Relaxed point defects in Sc3SiSe2 (C2/c)

Each is one defect in a periodic cell, named by the atoms that it adds and removes. Nearby atoms may have rearranged, and its site needn't be the most stable one. Unless it was free, the lattice is the bulk crystal's, which may come from another functional.

One Sc vacancy (Sc23Se16Si8), relaxed in r2SCAN:
47
Lattice="5.6261 5.7932 -6.2976 -5.6261 5.7932 6.2976 13.4859 -23.1729 -0.0031" pbc="T T T"
Si 15.17 -12.583 -4.726
Si 11.795 -6.802 -4.717
Si 8.439 -1.003 -4.728
Si 5.083 4.822 -4.697
Sc 2.939 4.901 -3.15
Sc 13.035 -12.491 -3.147
Sc 12.925 -8.691 -3.148
Sc 9.622 -6.677 -3.146
Sc 9.527 -2.912 -3.148
Sc 6.29 -0.952 -3.146
Se 14.052 -18.343 -1.577
Se 14.053 -14.522 -1.58
Se 10.679 -12.543 -1.575
Se 10.673 -8.732 -1.58
Se 7.308 -6.752 -1.581
Se 7.322 -2.927 -1.566
Se 3.934 -0.959 -1.578
Se 3.926 2.857 -1.575
Sc 11.7 -18.301 0.011
Sc 11.809 -14.468 0.019
Sc 8.311 -12.511 -0.012
Sc 11.918 -10.684 0.037
Sc 8.409 -8.674 -0.022
Sc 4.962 -6.672 -0.042
Sc 8.502 -4.895 -0.035
Sc 5.063 -2.915 -0.032
Sc 1.573 -0.903 0.03
Sc 5.152 0.904 0.01
Sc 1.669 2.878 0.039
Sc 1.813 6.701 -0.021
Se 2.85 0.963 1.547
Se 9.546 -14.448 1.575
Se 9.545 -10.627 1.57
Se 6.175 -8.644 1.578
Se 6.176 -4.835 1.576
Se 2.812 -2.858 1.572
Se -0.576 2.952 1.56
Se -0.55 6.749 1.577
Sc 10.567 -16.476 3.141
Sc 7.191 -10.687 3.146
Sc 3.82 -4.893 3.149
Sc 0.558 -2.861 3.15
Sc -2.784 2.884 3.144
Si 8.423 -16.38 4.725
Si 5.057 -10.578 4.732
Si 1.672 -4.798 4.712
Si -1.649 1.005 4.689

One Se vacancy (Sc24Se15Si8), relaxed in r2SCAN:
47
Lattice="5.6261 5.7932 -6.2976 -5.6261 5.7932 6.2976 13.4859 -23.1729 -0.0031" pbc="T T T"
Si 15.193 -12.582 -4.728
Si 11.805 -6.795 -4.725
Si 8.417 -0.996 -4.722
Si 5.062 4.765 -4.723
Sc 9.666 -6.692 -3.151
Sc 9.557 -2.904 -3.154
Sc 2.929 4.883 -3.152
Sc 13.047 -12.489 -3.149
Sc 6.283 -0.929 -3.136
Se 14.05 -18.327 -1.565
Se 14.047 -14.532 -1.568
Se 10.685 -12.552 -1.572
Se 10.683 -8.726 -1.567
Se 7.3 -6.759 -1.58
Se 7.302 -2.933 -1.585
Se 3.935 -0.948 -1.587
Se 3.938 2.848 -1.584
Sc 11.701 -18.309 -0.017
Sc 11.783 -14.468 -0.017
Sc 8.318 -12.486 -0.001
Sc 11.929 -10.683 0.006
Sc 8.427 -8.697 0.002
Sc 4.938 -6.696 -0.003
Sc 8.542 -4.893 0.005
Sc 5.054 -2.893 -0.001
Sc 1.57 -0.91 0.003
Sc 5.175 0.902 -0.01
Sc 1.686 2.905 0.007
Sc 1.79 6.71 0.004
Se 9.553 -14.444 1.573
Se 9.553 -10.629 1.572
Se 6.179 -8.648 1.573
Se 6.179 -4.837 1.573
Se 2.805 -2.857 1.572
Se 2.806 0.957 1.574
Se -0.564 2.952 1.574
Sc 10.673 -20.268 3.139
Sc 10.569 -16.463 3.141
Sc 7.305 -14.479 3.147
Sc 3.816 -4.893 3.14
Sc 0.43 0.904 3.14
Sc 7.184 -10.685 3.155
Sc 0.576 -2.881 3.162
Si 8.441 -16.373 4.713
Si 5.061 -10.589 4.737
Si 1.672 -4.795 4.706
Si -1.709 1.006 4.73
